Relaxed crystal structures

BaCrO3 (I4/mcm), relaxed in r2SCAN:
{"group": "I4/mcm", "cell": {"a": 5.591, "c": 7.687}, "sites": [["Ba", "4a", 0, 0, 0.25], ["Cr", "4d", 0, 0.5, 0], ["O", "4b", 0, 0.5, 0.25], ["O", "8h", 0.2434, 0.7434, 0]]}

Ba3TiTc2O9 (P4/mmm), relaxed in r2SCAN:
{"group": "P4/mmm", "cell": {"a": 4.017, "c": 12.068}, "sites": [["Ba", "2h", 0.5, 0.5, 0.1645], ["Ba", "1d", 0.5, 0.5, 0.5], ["Ti", "1a", 0, 0, 0], ["Tc", "2g", 0, 0, 0.3319], ["O", "2f", 0, 0.5, 0], ["O", "2g", 0, 0, 0.1636], ["O", "4i", 0, 0.5, 0.3321], ["O", "1b", 0, 0, 0.5]]}

Ba3TiTc2O9 (P4/mmm), relaxed in r2SCAN:
{"group": "P4/mmm", "cell": {"a": 4.019, "c": 24.121}, "sites": [["Ba", "1c", 0.5, 0.5, 0], ["Ba", "2h", 0.5, 0.5, 0.1646], ["Ba", "2h", 0.5, 0.5, 0.3324], ["Ba", "1d", 0.5, 0.5, 0.5], ["Ti", "2g", 0, 0, 0.0824], ["Tc", "2g", 0, 0, 0.2483], ["Tc", "2g", 0, 0, 0.4162], ["O", "1a", 0, 0, 0], ["O", "4i", 0, 0.5, 0.0824], ["O", "2g", 0, 0, 0.1642], ["O", "4i", 0, 0.5, 0.2484], ["O", "2g", 0, 0, 0.3324], ["O", "4i", 0, 0.5, 0.4162], ["O", "1b", 0, 0, 0.5]]}

Ba3GeTc2O9 (P4/mmm), relaxed in r2SCAN:
{"group": "P4/mmm", "cell": {"a": 4.002, "c": 23.93}, "sites": [["Ba", "1c", 0.5, 0.5, 0], ["Ba", "2h", 0.5, 0.5, 0.1612], ["Ba", "2h", 0.5, 0.5, 0.3305], ["Ba", "1d", 0.5, 0.5, 0.5], ["Ge", "2g", 0, 0, 0.0804], ["Tc", "2g", 0, 0, 0.2462], ["Tc", "2g", 0, 0, 0.4154], ["O", "1a", 0, 0, 0], ["O", "4i", 0, 0.5, 0.0809], ["O", "2g", 0, 0, 0.1593], ["O", "4i", 0, 0.5, 0.2464], ["O", "2g", 0, 0, 0.3306], ["O", "4i", 0, 0.5, 0.4154], ["O", "1b", 0, 0, 0.5]]}

Ba3TiTc2O9 (P63/mmc), relaxed in r2SCAN:
{"group": "P6_3/mmc", "cell": {"a": 5.75, "c": 14.042}, "sites": [["Ba", "2b", 0, 0, 0.25], ["Ba", "4f", "1/3", "2/3", 0.0912], ["Ti", "2a", 0, 0, 0], ["Tc", "4f", "1/3", "2/3", 0.8412], ["O", "6h", 0.5097, 0.0194, 0.25], ["O", "12k", 0.8357, 0.6714, 0.0799]]}

Ba3TiTc2O9 (P-3m1), relaxed in r2SCAN:
{"group": "P-3m1", "cell": {"a": 5.685, "c": 6.959}, "sites": [["Ba", "1a", 0, 0, 0], ["Ba", "2d", "1/3", "2/3", 0.3346], ["Ti", "1b", 0, 0, 0.5], ["Tc", "2d", "1/3", "2/3", 0.8335], ["O", "3e", 0.5, 0, 0], ["O", "6i", 0.1652, 0.8348, 0.6645]]}

Ba3TiTc2O9 (Amm2), relaxed in r2SCAN:
{"group": "Amm2", "cell": {"a": 24.103, "b": 5.696, "c": 5.704}, "sites": [["Ba", "2a", 0, 0, -0.008], ["Ba", "2b", 0.5, 0, 0], ["Ba", "4c", 0.1653, 0, -0.0038], ["Ba", "4c", 0.3327, 0, 0.0002], ["Ti", "4c", 0.0824, 0, 0.4787], ["Tc", "4c", 0.2486, 0, 0.5004], ["Tc", "4c", 0.4163, 0, 0.5], ["O", "2a", 0, 0, 0.5048], ["O", "2b", 0.5, 0, 0.5], ["O", "4c", 0.1645, 0, 0.5029], ["O", "4c", 0.3326, 0, 0.4999], ["O", "8f", 0.0825, 0.245, 0.2601], ["O", "8f", 0.2486, 0.2499, 0.2502], ["O", "8f", 0.4163, 0.25, 0.25]]}
